Relaxed point defects in KInTe2 (I4/mcm)

Each is one defect in a periodic cell, named by the atoms that it adds and removes. Nearby atoms may have rearranged, and its site needn't be the most stable one. Unless it was free, the lattice is the bulk crystal's, which may come from another functional.

One Te vacancy (In12K12Te23, charge +2), relaxed in r2SCAN:
47
Lattice="-8.7313 -8.7313 0 -8.7313 8.7313 0 -4.3657 4.3657 -11.0824" pbc="T T T"
Te -7.253 2.787 -11.035
Te -15.873 2.861 -11.049
K -4.271 4.257 -9.257
In -17.431 4.43 -9.271
In -8.732 4.422 -9.279
K -8.857 8.815 -9.257
K -8.679 -0.022 -9.186
K -13.096 4.469 -9.191
In -13.044 8.743 -9.244
In -13.796 -0.716 -8.702
Te -7.16 5.964 -7.476
Te -14.597 1.574 -7.403
Te -5.842 1.579 -7.436
Te -18.931 2.898 -7.414
Te -10.178 2.93 -7.384
Te -15.888 5.941 -7.41
Te -11.552 -1.525 -7.322
Te -11.508 7.281 -7.345
In -4.34 0.077 -5.584
In -17.382 4.41 -5.617
K -13.08 -4.346 -5.548
K -17.401 0.063 -5.547
In -13.045 0.092 -5.478
K -8.629 0.101 -5.545
In -8.658 4.39 -5.506
K -12.999 4.47 -5.545
Te -10.285 -2.829 -3.79
Te -14.565 -1.46 -3.687
Te -5.807 -1.448 -3.718
Te -11.514 1.577 -3.675
Te -15.892 2.87 -3.689
Te -7.151 2.886 -3.66
Te -10.184 5.956 -3.746
Te -2.766 1.569 -3.611
In -9.453 -5.057 -2.393
K -8.758 0.049 -1.908
K -12.991 4.365 -1.899
In -8.714 4.418 -1.852
In -13.03 0.026 -1.824
In -4.314 -0.006 -1.819
K -4.477 4.455 -1.839
K -8.644 8.607 -1.835
Te -5.946 1.475 -0.064
Te -10.426 -6.056 -0.007
Te -14.593 1.588 -0.045
Te -10.21 2.883 -0.01
Te -7.182 5.913 -0.004

One Te vacancy (In12K12Te23, charge -2), relaxed in r2SCAN:
47
Lattice="-8.7313 -8.7313 0 -8.7313 8.7313 0 -4.3657 4.3657 -11.0824" pbc="T T T"
Te -14.547 -1.451 -11.079
Te -15.915 2.872 -11.056
Te -7.307 2.759 -11.044
In -12.567 0.269 -9.475
K -17.299 -0.044 -9.254
K -13.123 -4.199 -9.245
K -8.823 -0.079 -9.178
K -13.133 4.317 -9.2
In -17.46 4.388 -9.214
In -8.79 4.354 -9.227
In -13.055 8.712 -9.242
Te -14.621 1.497 -7.461
Te -5.901 1.51 -7.461
Te -18.958 2.832 -7.407
Te -10.31 2.783 -7.412
Te -7.253 5.842 -7.384
Te -15.943 5.87 -7.363
Te -11.576 7.192 -7.355
Te -11.557 -1.649 -7.266
In -13.127 -0.022 -5.658
K -8.826 -0.094 -5.553
In -8.765 4.296 -5.552
In -4.416 -0.007 -5.547
K -17.363 0.103 -5.539
K -13.23 4.234 -5.548
K -4.376 4.362 -5.544
In -8.749 -4.387 -5.434
Te -10.387 -2.813 -3.841
Te -5.938 -1.561 -3.713
Te -14.635 -1.501 -3.687
Te -11.592 1.515 -3.736
Te -2.878 1.482 -3.69
Te -10.279 5.883 -3.735
Te -7.225 2.822 -3.642
Te -15.958 2.865 -3.623
K -8.821 -0.087 -1.928
In -4.383 -0.065 -1.868
In -13.068 -0.008 -1.882
K -13.127 4.31 -1.909
In -8.748 4.4 -1.858
K -12.92 -4.385 -1.843
K -17.496 0.179 -1.835
In -8.5 -3.83 -1.596
Te -5.971 1.423 -0.055
Te -14.581 1.537 -0.035
Te -10.245 2.853 -0.006
Te -7.205 5.889 -0.009

One Te vacancy (In12K12Te23, charge +1, atomic moments summing to 0.6 μB), relaxed in r2SCAN:
47
Lattice="-8.7313 -8.7313 0 -8.7313 8.7313 0 -4.3657 4.3657 -11.0824" pbc="T T T"
Te -7.253 2.807 -11.045
Te -15.873 2.857 -11.04
K -13.019 -4.438 -9.256
In -17.436 4.436 -9.275
In -8.712 4.432 -9.25
In -13.059 8.74 -9.252
K -8.832 8.801 -9.25
K -8.695 -0.006 -9.195
K -13.102 4.45 -9.182
In -13.869 -0.714 -8.639
Te -5.866 1.577 -7.476
Te -18.937 2.909 -7.424
Te -10.202 2.899 -7.407
Te -15.892 5.965 -7.436
Te -7.155 5.955 -7.399
Te -11.527 7.259 -7.382
Te -11.536 -1.494 -7.312
Te -14.61 1.619 -7.301
K -13.068 -4.334 -5.55
K -17.421 0.046 -5.551
In -4.363 0.066 -5.591
In -17.377 4.434 -5.626
In -13.023 0.098 -5.466
K -8.637 0.096 -5.544
In -8.67 4.363 -5.504
K -12.994 4.47 -5.543
Te -10.23 -2.801 -3.779
Te -15.844 2.856 -3.792
Te -14.557 -1.465 -3.678
Te -5.832 -1.469 -3.692
Te -2.767 1.582 -3.696
Te -10.204 5.938 -3.72
Te -11.493 1.571 -3.643
Te -7.154 2.866 -3.62
In -9.442 -5.129 -2.45
K -8.733 0.03 -1.897
In -4.296 0.021 -1.851
K -13.013 4.366 -1.911
In -13.027 0.019 -1.818
In -8.721 4.41 -1.845
K -4.436 4.437 -1.84
K -8.657 8.638 -1.848
Te -5.922 1.478 -0.05
Te -14.599 1.587 -0.055
Te -10.386 -6.019 -0.009
Te -10.226 2.872 -0.011
Te -7.188 5.915 -0.003

One Te vacancy (In12K12Te23, charge -1, atomic moments summing to 0.6 μB), relaxed in r2SCAN:
47
Lattice="-8.7313 -8.7313 0 -8.7313 8.7313 0 -4.3657 4.3657 -11.0824" pbc="T T T"
Te -7.302 2.762 -11.041
Te -15.911 2.881 -11.044
In -12.842 0.148 -9.529
K -13.12 -4.279 -9.245
K -8.76 -0.064 -9.182
K -17.373 -0.026 -9.242
In -17.462 4.404 -9.21
K -13.133 4.387 -9.184
In -8.771 4.374 -9.231
In -13.058 8.724 -9.23
Te -14.606 1.526 -7.492
Te -11.582 -1.57 -7.392
Te -5.894 1.527 -7.443
Te -10.28 2.818 -7.401
Te -18.953 2.862 -7.373
Te -7.236 5.863 -7.388
Te -15.944 5.885 -7.346
Te -11.567 7.209 -7.346
In -13.104 0.003 -5.66
In -8.732 4.322 -5.551
K -13.059 -4.328 -5.547
K -8.815 -0.083 -5.549
In -4.41 0.007 -5.543
K -17.388 0.079 -5.544
K -13.181 4.286 -5.545
In -8.726 -4.369 -5.437
Te -10.3 -2.845 -3.706
Te -5.918 -1.55 -3.702
Te -14.604 -1.491 -3.725
Te -11.578 1.51 -3.747
Te -2.871 1.492 -3.694
Te -7.213 2.832 -3.657
Te -10.254 5.897 -3.745
Te -15.935 2.862 -3.601
In -13.058 -0.007 -1.883
K -8.807 -0.02 -1.917
In -4.366 -0.049 -1.861
K -17.484 0.093 -1.854
K -13.069 4.321 -1.913
In -8.736 4.405 -1.864
K -13.012 -4.384 -1.85
In -8.591 -4.11 -1.569
Te -5.969 1.428 -0.052
Te -10.327 -5.962 -0.01
Te -14.578 1.546 -0.047
Te -10.234 2.865 -0.008
Te -7.204 5.894 -0.004

One In vacancy (In11K12Te24, charge -3), relaxed in r2SCAN:
47
Lattice="-8.7313 -8.7313 0 -8.7313 8.7313 0 -4.3657 4.3657 -11.0824" pbc="T T T"
Te -15.969 2.868 -11.076
Te -11.577 10.251 -11.081
Te -7.201 2.838 -11.019
K -13.097 -4.023 -9.236
K -17.149 0 -9.238
K -9.07 -0.004 -9.239
K -13.097 4.041 -9.239
In -17.49 4.397 -9.24
In -8.753 4.387 -9.227
In -13.079 8.703 -9.246
Te -5.912 1.538 -7.505
Te -18.986 2.862 -7.398
Te -10.247 2.852 -7.358
Te -15.953 5.883 -7.391
Te -7.223 5.878 -7.351
Te -11.562 7.184 -7.406
Te -14.745 1.645 -7.257
Te -11.443 -1.645 -7.19
In -13.105 0.013 -5.788
In -4.386 0.028 -5.604
In -8.708 -4.393 -5.472
K -13.005 -4.307 -5.529
K -8.781 -0.088 -5.527
K -17.403 0.103 -5.537
K -13.204 4.303 -5.537
In -8.715 4.341 -5.522
Te -14.611 -1.512 -3.757
Te -5.866 -1.49 -3.748
Te -11.583 1.511 -3.744
Te -2.87 1.504 -3.742
Te -10.259 5.899 -3.726
Te -10.198 -2.895 -3.6
Te -7.207 2.84 -3.635
Te -15.964 2.869 -3.557
K -13.042 -4.359 -1.855
K -8.731 -0.058 -1.851
K -17.483 0.035 -1.854
In -13.081 -0.021 -1.934
K -13.13 4.389 -1.853
In -4.34 -0.024 -1.845
In -8.754 4.393 -1.839
In -8.729 -4.362 -1.581
Te -10.417 -6.045 -0.196
Te -7.051 -2.689 -0.174
Te -14.608 1.51 -0.085
Te -5.889 1.526 -0.027
Te -10.254 2.842 -0.01

One In vacancy (In11K12Te24, charge -2, atomic moments summing to 0.6 μB), relaxed in r2SCAN:
47
Lattice="-8.7313 -8.7313 0 -8.7313 8.7313 0 -4.3657 4.3657 -11.0824" pbc="T T T"
Te -15.947 2.848 -11.07
Te -11.575 10.254 -11.075
Te -7.211 2.847 -11.014
K -17.203 -0.026 -9.254
K -13.075 4.129 -9.251
In -17.488 4.395 -9.275
K -13.106 -4.081 -9.246
K -9.032 0.006 -9.246
In -8.758 4.39 -9.217
In -13.084 8.712 -9.241
Te -5.916 1.534 -7.488
Te -18.972 2.851 -7.431
Te -10.262 2.856 -7.358
Te -15.954 5.879 -7.421
Te -7.22 5.891 -7.356
Te -11.569 7.197 -7.393
Te -11.488 -1.62 -7.175
Te -14.681 1.609 -7.208
In -13.081 -0.005 -5.628
In -4.394 0.027 -5.583
K -13.054 -4.364 -5.531
K -17.469 0.039 -5.539
K -8.732 -0.049 -5.53
In -8.712 4.344 -5.529
In -17.459 4.356 -5.535
K -13.134 4.38 -5.533
Te -10.214 -2.884 -3.683
Te -14.616 -1.518 -3.7
Te -5.872 -1.496 -3.719
Te -11.571 1.517 -3.688
Te -2.865 1.503 -3.725
Te -15.946 2.856 -3.694
Te -10.252 5.89 -3.723
Te -7.209 2.845 -3.636
K -13.055 -4.369 -1.856
K -17.465 0.014 -1.861
In -13.085 -0.017 -1.88
K -8.729 -0.039 -1.857
K -13.12 4.382 -1.852
In -4.346 -0.013 -1.836
In -8.75 4.387 -1.829
In -8.733 -4.364 -1.666
Te -10.373 -6.025 -0.216
Te -7.1 -2.719 -0.19
Te -14.631 1.529 -0.073
Te -5.894 1.53 -0.013
Te -10.258 2.845 0.001

One interstitial Te atom (In12K12Te25, charge -2), relaxed in r2SCAN:
49
Lattice="-8.7313 -8.7313 0 -8.7313 8.7313 0 -4.3657 4.3657 -11.0824" pbc="T T T"
Te -7.251 2.788 -10.979
Te -14.638 7.221 -11.02
K -13.305 -4.124 -9.418
In -17.226 4.562 -9.355
In -13.048 -0.062 -9.268
K -8.846 -0.015 -9.31
K -13.047 4.35 -9.292
K -8.838 8.746 -9.287
In -8.843 4.341 -9.249
In -12.996 8.863 -9.225
Te -15.616 6.23 -7.833
Te -14.551 1.484 -7.458
Te -11.577 -1.624 -7.37
Te -6.196 1.384 -7.368
Te -10.334 2.783 -7.421
Te -7.338 5.874 -7.409
Te -11.883 11.174 -7.408
Te -11.62 7.132 -7.344
Te -17.91 2.857 -7.222
In -4.551 -0.111 -5.557
In -13.09 -0.022 -5.573
K -13.177 4.329 -5.591
In -8.805 4.275 -5.564
K -8.807 -0.129 -5.544
K -8.827 8.646 -5.491
K -4.629 4.566 -5.413
In -8.099 -3.822 -5.338
Te -7.259 2.763 -3.755
Te -10.353 5.865 -3.84
Te -10.391 -2.866 -3.67
Te -14.683 -1.463 -3.709
Te -3.03 1.404 -3.677
Te -11.566 1.513 -3.744
Te -6.037 -1.717 -3.626
Te -15.875 2.698 -3.448
In -8.766 -4.352 -1.907
In -13.066 -0.018 -1.89
K -8.807 -0.001 -1.877
In -8.831 4.31 -1.899
K -4.425 4.311 -1.878
K -8.876 8.687 -1.895
In -4.458 -0.144 -1.825
K -13.06 4.295 -1.849
Te -7.209 5.916 -0.215
Te -11.52 -1.526 -0.087
Te -14.639 1.469 -0.062
Te -10.332 -5.828 -0.043
Te -7.219 -2.867 -0.013
Te -5.959 1.501 -0.027

One interstitial K atom (In12K13Te24, charge +1), relaxed in r2SCAN:
49
Lattice="-8.7313 -8.7313 0 -8.7313 8.7313 0 -4.3657 4.3657 -11.0824" pbc="T T T"
Te -14.71 7.079 -11.063
Te -11.478 1.562 -11.045
Te -15.933 2.789 -11.014
Te -19.008 5.757 -10.997
Te -7.159 2.892 -10.947
In -13.068 0.067 -9.261
In -13.054 8.538 -9.312
K -8.741 -0.065 -9.212
K -20.747 3.312 -9.246
K -13.076 4.34 -9.211
In -8.896 4.353 -9.181
K -5.307 5.263 -9.194
K -8.757 8.677 -9.217
In -17.307 4.362 -9.132
Te -5.761 1.559 -7.543
Te -11.658 -1.617 -7.406
Te -14.621 1.471 -7.392
Te -10.342 2.717 -7.397
Te -15.822 5.957 -7.357
Te -11.562 7.179 -7.344
Te -7.573 5.932 -7.171
Te -18.573 2.744 -7.118
K -8.74 -0.024 -5.575
In -4.353 0.034 -5.565
In -13.14 -0.053 -5.526
In -8.907 4.175 -5.467
K -13.101 4.285 -5.505
K -4.366 4.307 -5.504
In -17.185 4.442 -5.408
K -8.705 8.679 -5.395
Te -10.206 -2.809 -3.78
Te -14.63 -1.58 -3.665
Te -5.827 -1.512 -3.703
Te -11.613 1.431 -3.662
Te -2.816 1.495 -3.682
Te -7.257 2.692 -3.739
Te -10.344 5.8 -3.661
Te -15.829 2.843 -3.517
K -4.336 4.312 -1.962
In -8.63 -4.186 -1.885
K -8.744 -0.067 -1.856
In -8.896 4.116 -1.941
K -8.763 8.679 -1.86
In -13.096 -0.097 -1.796
In -4.302 -0.045 -1.833
K -13.073 4.369 -1.791
Te -7.139 5.474 -0.259
Te -10.325 -5.582 -0.173
Te -5.897 1.474 -0.056

One interstitial In atom (In13K12Te24, charge +3), relaxed in r2SCAN:
49
Lattice="-8.7313 -8.7313 0 -8.7313 8.7313 0 -4.3657 4.3657 -11.0824" pbc="T T T"
Te -11.533 1.521 -11.046
Te -16.002 2.763 -10.976
Te -7.132 2.784 -10.994
Te -11.629 9.978 -10.997
In -13.454 8.162 -9.398
K -13.141 -4.094 -9.269
K -17.16 -0.24 -9.314
K -8.866 0.001 -9.254
K -13.044 4.167 -9.258
In -17.347 4.566 -9.343
In -13.068 -0.001 -9.216
In -8.703 4.333 -9.213
In -11.529 10.073 -8.166
Te -5.664 1.472 -7.539
Te -14.638 1.534 -7.408
Te -10.209 2.821 -7.357
Te -7.174 5.839 -7.35
Te -15.784 5.962 -7.429
Te -11.447 7.31 -7.37
Te -11.547 -1.438 -7.306
Te -18.996 3.517 -7.24
In -13.133 0.046 -5.508
K -8.755 0.025 -5.503
K -12.997 4.205 -5.482
In -8.673 4.317 -5.528
K -13.15 -4.197 -5.43
K -17.284 0.035 -5.441
In -4.401 -0.046 -5.399
In -17.029 4.58 -5.3
Te -10.154 -2.819 -3.694
Te -5.86 -1.606 -3.671
Te -14.611 -1.528 -3.664
Te -2.818 1.476 -3.688
Te -10.227 5.888 -3.734
Te -11.52 1.465 -3.63
Te -15.808 2.813 -3.561
Te -7.16 2.792 -3.646
In -8.906 4.172 -1.969
K -8.647 -0.132 -1.851
In -8.676 -4.338 -1.804
In -13.065 -0.074 -1.835
In -4.284 -0.089 -1.792
K -4.319 4.299 -1.84
K -13.097 4.423 -1.84
K -8.714 8.624 -1.792
Te -10.471 2.534 -0.266
Te -14.625 1.538 -0.089
Te -10.185 -5.893 -0.039
Te -5.849 1.449 -0.023

One interstitial In atom (In13K12Te24, charge +1), relaxed in r2SCAN:
49
Lattice="-8.7313 -8.7313 0 -8.7313 8.7313 0 -4.3657 4.3657 -11.0824" pbc="T T T"
Te -14.613 -1.509 -11.079
Te -15.832 2.874 -10.883
In -8.925 4.162 -9.434
K -4.385 4.34 -9.434
K -8.77 -0.036 -9.301
In -17.396 4.547 -9.27
In -13.134 8.75 -9.334
In -13.068 -0.023 -9.216
K -13.097 4.423 -9.234
K -17.494 0.058 -9.098
Te -7.199 5.545 -7.742
Te -6.007 1.556 -7.578
Te -10.383 2.759 -7.476
Te -19.147 3.178 -7.49
Te -11.545 -1.541 -7.361
Te -15.894 5.96 -7.37
Te -14.56 1.449 -7.309
Te -11.644 7.341 -7.333
In -8.734 4.213 -5.714
In -8.73 -4.257 -5.552
K -8.779 0.021 -5.584
In -4.701 0.041 -5.624
K -13.102 4.338 -5.571
K -4.459 4.456 -5.595
In -9.953 9.627 -5.615
K -16.321 -1.009 -5.527
In -12.896 0.022 -5.443
Te -10.184 5.919 -3.927
Te -6.03 -1.615 -3.791
Te -10.267 -2.819 -3.711
Te -11.433 1.641 -3.664
Te -3.299 1.669 -3.688
Te -16.04 2.805 -3.744
Te -7.23 2.859 -3.738
Te -14.15 -1.583 -3.403
In -8.776 4.408 -1.956
K -8.806 8.76 -2.014
In -8.756 -4.354 -1.866
In -4.568 -0.146 -1.895
K -8.736 -0.032 -1.879
K -13.15 4.359 -1.928
K -13.046 -4.364 -1.678
In -12.793 0.135 -1.706
Te -2.925 -1.621 -0.166
Te -6.002 1.479 -0.093
Te -14.588 1.569 -0.089
Te -10.273 2.866 -0.095
Te -7.246 5.897 -0.083
Te -7.227 -2.859 -0.015

One interstitial In atom (In13K12Te24, charge +2, atomic moments summing to 0.6 μB), relaxed in r2SCAN:
49
Lattice="-8.7313 -8.7313 0 -8.7313 8.7313 0 -4.3657 4.3657 -11.0824" pbc="T T T"
Te -11.528 1.523 -11.031
Te -15.993 2.77 -10.995
Te -7.146 2.789 -11
Te -11.707 9.966 -11.023
In -13.513 8.117 -9.374
K -13.092 -4.166 -9.251
K -17.198 -0.195 -9.305
K -8.824 -0.001 -9.258
K -13.052 4.195 -9.261
In -17.344 4.525 -9.288
In -13.059 -0.015 -9.214
In -8.704 4.347 -9.22
In -11.534 10.063 -8.172
Te -5.688 1.493 -7.468
Te -15.746 6.022 -7.456
Te -14.628 1.525 -7.424
Te -10.21 2.821 -7.385
Te -7.165 5.852 -7.376
Te -11.547 -1.486 -7.333
Te -11.499 7.23 -7.325
Te -18.767 3.365 -7.11
In -8.671 4.325 -5.553
K -13.087 -4.239 -5.453
In -13.115 0.025 -5.535
K -8.776 0.039 -5.519
K -17.317 0.087 -5.475
K -12.997 4.236 -5.512
In -4.391 -0.055 -5.403
In -8.254 -4.025 -5.257
Te -10.23 5.898 -3.789
Te -14.607 -1.54 -3.688
Te -11.553 1.473 -3.662
Te -2.823 1.479 -3.661
Te -7.173 2.773 -3.708
Te -10.166 -2.777 -3.633
Te -5.875 -1.585 -3.645
Te -15.802 2.852 -3.545
In -8.882 4.19 -1.974
In -8.685 -4.34 -1.783
In -13.073 -0.071 -1.844
K -8.655 -0.089 -1.845
In -4.298 -0.072 -1.781
K -4.391 4.317 -1.843
K -13.088 4.426 -1.846
K -8.706 8.604 -1.816
Te -10.513 2.529 -0.34
Te -14.626 1.499 -0.051
Te -10.191 -5.908 -0.02
Te -5.866 1.468 -0.015

Te in place of one K atom (In12K11Te25, charge +1), relaxed in r2SCAN:
48
Lattice="-8.7313 -8.7313 0 -8.7313 8.7313 0 -4.3657 4.3657 -11.0824" pbc="T T T"
Te -15.939 2.9 -11.065
K -8.747 -0.007 -9.37
In -8.776 4.221 -9.378
In -17.469 4.562 -9.384
In -12.94 8.647 -9.351
In -13.2 0.032 -9.348
K -13.088 4.374 -9.279
K -8.743 8.736 -9.184
Te -4.407 4.366 -7.94
Te -5.723 1.6 -7.602
Te -19.068 3.03 -7.581
Te -11.753 -1.625 -7.505
Te -14.693 1.513 -7.455
Te -10.244 2.75 -7.463
Te -7.125 5.68 -7.544
Te -15.944 5.958 -7.454
Te -11.484 7.218 -7.375
In -8.76 -4.266 -5.605
In -13.237 -0.054 -5.583
K -8.713 -0.007 -5.604
In -8.666 4.171 -5.59
K -13.106 4.351 -5.632
In -12.985 8.819 -5.579
K -17.441 0.024 -5.329
K -4.36 4.335 -4.779
Te -5.87 -1.487 -3.871
Te -11.572 1.467 -3.874
Te -10.17 5.822 -3.868
Te -10.249 -2.74 -3.763
Te -15.997 2.907 -3.768
Te -7.209 2.717 -3.658
Te -14.677 -1.495 -3.64
Te -2.761 1.477 -3.634
K -13.057 4.387 -2.018
In -8.78 -4.32 -1.916
In -4.383 -0.087 -1.92
In -13.024 0.028 -1.923
K -8.757 -0.026 -1.889
In -8.705 4.377 -1.91
K -13.089 -4.34 -1.604
K -17.456 0.02 -1.258
Te -14.541 1.666 -0.204
Te -10.329 -5.827 -0.091
Te -2.889 -1.644 -0.094
Te -5.893 1.457 -0.084
Te -10.212 2.847 -0.061
Te -7.131 5.843 -0.077
Te -7.244 -2.837 -0.047

Te in place of one K atom (In12K11Te25, charge +3), relaxed in r2SCAN:
48
Lattice="-8.7313 -8.7313 0 -8.7313 8.7313 0 -4.3657 4.3657 -11.0824" pbc="T T T"
Te -7.255 2.819 -11.003
Te -15.989 2.891 -11.026
Te -11.849 10.358 -10.878
K -8.921 -0.111 -9.261
In -17.533 4.497 -9.302
In -13.011 8.266 -9.295
In -13.054 -0.051 -9.241
K -17.321 0.025 -9.239
K -13.171 4.229 -9.234
In -8.92 4.363 -9.216
Te -4.925 3.403 -9.134
Te -6.901 5.514 -7.575
Te -5.86 1.268 -7.528
Te -14.627 1.509 -7.459
Te -19.095 2.958 -7.485
Te -15.962 5.961 -7.41
Te -11.594 -1.511 -7.326
Te -10.227 2.807 -7.328
Te -11.383 7.103 -7.34
In -8.798 -4.253 -5.563
K -13.143 4.325 -5.574
K -12.963 -4.185 -5.481
K -8.842 0.016 -5.476
K -17.293 0.106 -5.521
In -13.094 0.066 -5.536
In -8.569 4.252 -5.534
In -12.75 8.681 -5.465
Te -10.172 5.956 -3.91
Te -15.974 2.942 -3.766
Te -10.226 -2.728 -3.69
Te -14.606 -1.474 -3.694
Te -5.762 -1.386 -3.708
Te -11.566 1.595 -3.694
Te -2.702 1.658 -3.703
Te -7.119 2.936 -3.492
In -8.721 -4.309 -1.864
K -12.973 -4.203 -1.858
In -13.073 0.044 -1.87
In -4.333 0.262 -1.898
K -13.205 4.321 -1.933
In -8.895 4.456 -1.899
K -8.74 0.017 -1.834
K -17.384 0.13 -1.828
Te -14.686 1.544 -0.095
Te -10.332 2.8 -0.105
Te -10.209 -5.882 -0.042
Te -7.18 -2.805 -0.001
Te -5.886 1.628 0

Te in place of one K atom (In12K11Te25, charge -1), relaxed in r2SCAN:
48
Lattice="-8.7313 -8.7313 0 -8.7313 8.7313 0 -4.3657 4.3657 -11.0824" pbc="T T T"
Te -11.513 1.579 -11.065
Te -14.603 7.205 -11.01
Te -7.276 2.93 -10.717
Te -5.023 4.114 -9.766
K -17.384 -0.023 -9.287
In -13.069 -0.049 -9.308
In -17.49 4.363 -9.269
K -8.751 -0.065 -9.156
K -13.136 4.354 -9.214
In -13.016 8.729 -9.185
In -9.004 4.529 -9.053
Te -14.612 1.497 -7.475
Te -11.558 -1.498 -7.394
Te -18.944 2.791 -7.437
Te -15.933 5.849 -7.411
Te -5.927 1.327 -7.3
Te -10.379 2.834 -7.271
Te -11.567 7.143 -7.301
Te -7.404 5.943 -7.242
K -4.459 4.325 -6.163
In -13.081 0.035 -5.586
In -17.45 4.307 -5.592
K -8.683 -0.034 -5.521
K -13.165 4.365 -5.492
In -13.142 8.603 -5.458
K -8.761 8.749 -5.509
In -8.859 4.375 -5.429
Te -10.266 -2.767 -3.903
Te -14.588 -1.497 -3.742
Te -11.56 1.527 -3.712
Te -2.837 1.507 -3.728
Te -7.234 2.802 -3.703
Te -15.934 2.92 -3.647
Te -5.822 -1.576 -3.481
Te -10.3 5.882 -3.528
K -13.052 -4.328 -2.068
In -8.758 -4.144 -1.923
In -13.069 0.001 -1.869
K -17.285 0.06 -1.856
K -8.748 0.029 -1.836
In -4.273 0.093 -1.769
K -13.055 4.271 -1.814
In -8.692 4.293 -1.798
Te -10.267 -5.7 -0.18
Te -11.559 -1.517 -0.006
Te -14.575 1.548 -0.049
Te -5.926 1.6 -0.045
Te -7.047 5.683 -0.02

Te in place of one K atom (In12K11Te25, charge -3), loosely relaxed in r2SCAN:
48
Lattice="-8.7313 -8.7313 0 -8.7313 8.7313 0 -4.3657 4.3657 -11.0824" pbc="T T T"
Te -11.615 1.52 -11.023
Te -15.959 2.856 -11.015
Te -7.21 2.874 -11.009
In -8.741 4.461 -9.255
In -13.082 8.762 -9.265
Te -12.83 -4.528 -9.166
In -13.159 -0.064 -9.223
K -8.757 -0.047 -9.216
K -17.583 0.138 -9.239
K -13.139 4.392 -9.228
In -17.508 4.573 -9.232
Te -19.362 3.058 -7.669
Te -11.609 -1.495 -7.358
Te -5.978 1.39 -7.387
Te -14.659 1.548 -7.406
Te -10.261 2.865 -7.441
Te -15.847 5.9 -7.35
Te -7.361 6.027 -7.368
Te -11.557 7.242 -7.353
K -4.515 4.428 -5.822
K -8.767 -0.154 -5.578
In -17.338 3.94 -5.646
In -8.76 4.371 -5.579
In -4.459 -0.059 -5.537
In -13.009 0.113 -5.547
K -13.133 4.316 -5.513
K -17.423 0.112 -5.37
Te -10.208 -2.952 -3.826
Te -7.2 2.752 -3.835
Te -5.918 -1.634 -3.682
Te -14.539 -1.445 -3.701
Te -2.896 1.459 -3.705
Te -11.43 1.57 -3.69
Te -10.21 5.868 -3.678
Te -15.745 2.769 -3.333
K -13.056 -4.319 -1.989
In -8.762 -4.325 -1.866
K -8.77 -0.139 -1.877
In -12.96 0.039 -1.856
In -8.668 4.213 -1.91
In -4.371 -0.111 -1.85
K -12.969 4.467 -1.811
K -17.351 0.041 -1.437
Te -14.444 1.707 -0.19
Te -5.907 1.53 -0.088
Te -7.179 5.755 -0.146
Te -10.373 -5.78 -0.029
Te -10.219 2.8 -0.02

Te in place of one K atom (In12K11Te25, charge +2, atomic moments summing to 0.6 μB), loosely relaxed in r2SCAN:
48
Lattice="-8.7313 -8.7313 0 -8.7313 8.7313 0 -4.3657 4.3657 -11.0824" pbc="T T T"
Te -11.583 1.555 -11.057
Te -15.964 2.895 -11.041
Te -11.774 10.387 -10.835
K -8.886 -0.084 -9.306
In -8.917 4.294 -9.347
In -17.498 4.469 -9.26
In -12.985 8.331 -9.311
In -13.078 -0.054 -9.234
K -17.373 0.073 -9.244
K -13.178 4.272 -9.248
Te -4.935 3.522 -8.924
Te -6.918 5.452 -7.625
Te -5.897 1.289 -7.548
Te -14.623 1.496 -7.427
Te -10.248 2.82 -7.372
Te -18.876 2.882 -7.363
Te -15.909 5.978 -7.417
Te -11.58 -1.516 -7.346
Te -11.39 7.134 -7.34
K -13.115 4.327 -5.568
In -8.639 -4.291 -5.521
K -12.872 -4.244 -5.522
In -13.074 0.044 -5.53
K -8.873 0.014 -5.518
In -8.61 4.222 -5.538
In -12.808 8.733 -5.513
K -17.299 0.152 -5.431
Te -5.888 -1.378 -3.864
Te -10.149 5.967 -3.901
Te -10.184 -2.764 -3.719
Te -14.588 -1.486 -3.687
Te -11.559 1.591 -3.697
Te -2.769 1.629 -3.675
Te -15.908 2.91 -3.64
Te -7.124 2.937 -3.515
In -4.469 0.157 -1.951
K -13.001 -4.219 -1.862
In -13.068 0.046 -1.862
K -8.761 0.017 -1.859
K -13.183 4.375 -1.94
In -8.807 4.523 -1.863
In -8.741 -4.313 -1.832
K -17.48 0.094 -1.669
Te -3.065 -1.576 -0.151
Te -14.651 1.534 -0.065
Te -10.297 2.838 -0.119
Te -10.262 -5.862 -0.024
Te -5.939 1.633 -0.034

Te in place of one K atom (In12K11Te25, charge -2, atomic moments summing to 0.6 μB), relaxed in r2SCAN:
48
Lattice="-8.7313 -8.7313 0 -8.7313 8.7313 0 -4.3657 4.3657 -11.0824" pbc="T T T"
Te -15.926 2.854 -11.073
Te -11.604 1.52 -11.037
Te -7.173 2.871 -10.976
In -17.442 4.546 -9.322
In -13.095 8.727 -9.259
K -8.813 8.776 -9.267
In -13.137 -0.052 -9.218
K -8.734 -0.009 -9.239
K -13.114 4.374 -9.236
In -8.735 4.44 -9.234
Te -12.73 -4.536 -9.067
Te -19.264 3.03 -7.711
Te -5.992 1.341 -7.372
Te -14.676 1.558 -7.43
Te -10.275 2.855 -7.446
Te -15.894 5.898 -7.377
Te -11.585 -1.449 -7.319
Te -7.348 5.999 -7.343
Te -11.571 7.21 -7.35
K -4.532 4.407 -5.756
K -8.748 -0.104 -5.566
In -17.448 4.18 -5.608
In -8.779 4.351 -5.57
In -4.447 -0.079 -5.519
In -13.067 0.116 -5.546
K -13.125 4.345 -5.531
K -17.462 0.025 -5.375
Te -10.252 -2.883 -3.777
Te -7.209 2.744 -3.821
Te -14.565 -1.445 -3.694
Te -2.881 1.47 -3.713
Te -11.461 1.582 -3.724
Te -10.239 5.851 -3.684
Te -5.891 -1.618 -3.628
Te -15.865 2.821 -3.509
K -13.091 -4.361 -1.972
In -8.765 -4.317 -1.857
K -8.727 -0.071 -1.869
In -12.969 0.054 -1.888
In -8.698 4.207 -1.916
In -4.319 -0.084 -1.825
K -12.98 4.445 -1.829
K -17.326 0.05 -1.414
Te -14.46 1.698 -0.193
Te -5.896 1.508 -0.076
Te -7.193 5.724 -0.143
Te -10.323 -5.813 -0.023
Te -10.239 2.781 -0.018
